Computed properties of Hf2InO (P63/mmc)

This crystal was modelled from Hf2InN (P63/mmc; itself a constructed crystal) by replacing N by O.

Structure relaxed by r2SCAN in the program VASP. Also run on that structure: the hybrid HSE06 (VASP). Relaxed separately: PBEsol (VASP) and the machine-learned potential SevenNet-0.

Computing times, on virtual CPUs of a shared Intel Xeon server
Method | k-points | One run
r2SCAN (VASP) | 14×14×3 | 3.1 min on 2 CPUs
PBEsol (VASP) | 14×14×3 | 2.1 min on 1 CPU
mBEEF (VASP) | 14×14×3 | 4.1 min on 2 CPUs
TPSS (VASP) | 14×14×3 | 33 min on 1 CPU
HSE06 (VASP) | 12×12×2 | 28 min on 16 CPUs
SevenNet-0 | n/a | under 1 s on 1 CPU
One run is the wall time to compute the 8-atom cell from scratch, at fixed geometry with those k-points, plus any analysis of its bands, orbitals and charges, which differs between methods. HSE06 (VASP) takes its exact exchange from every second k-point along each axis.

HSE06 tends to make a metal's bands too wide and its moments too large, so a GGA is often nearer to measurement. The density of states is a broadened average over interpolated bands, and can be 20% or more from the value at the Fermi level itself.

Property | r2SCAN | HSE06 | PBEsol | SevenNet-0
Formation energy (eV/atom) | −1.356 | n/a | −1.320 | −1.271
Volume per atom (Å³) | 16.52 | n/a | 16.23 | 16.52
Bulk modulus (GPa) | n/a | n/a | n/a | 164
Density of states at E_F (states/eV per atom) | 0.57 | 0.42 | 0.63 | n/a

It has no band gap in r2SCAN, and the states at the Fermi level are mainly Hf d. It has none in HSE06 either.

At 0 K, SevenNet-0 finds no imaginary vibration in a supercell of 32 atoms.

The crystal is hexagonal (P63/mmc). Its primitive cell in extended XYZ format, in Å:
8
Lattice="3.1054 0 0 -1.5527 2.6894 0 0 0 15.8277" pbc="T T T"
O 0 0 0
O 0 0 7.914
In 0 1.793 3.957
In 1.553 0.896 11.871
Hf 0 1.793 9.369
Hf 1.553 0.896 6.458
Hf 1.553 0.896 1.456
Hf 0 1.793 14.372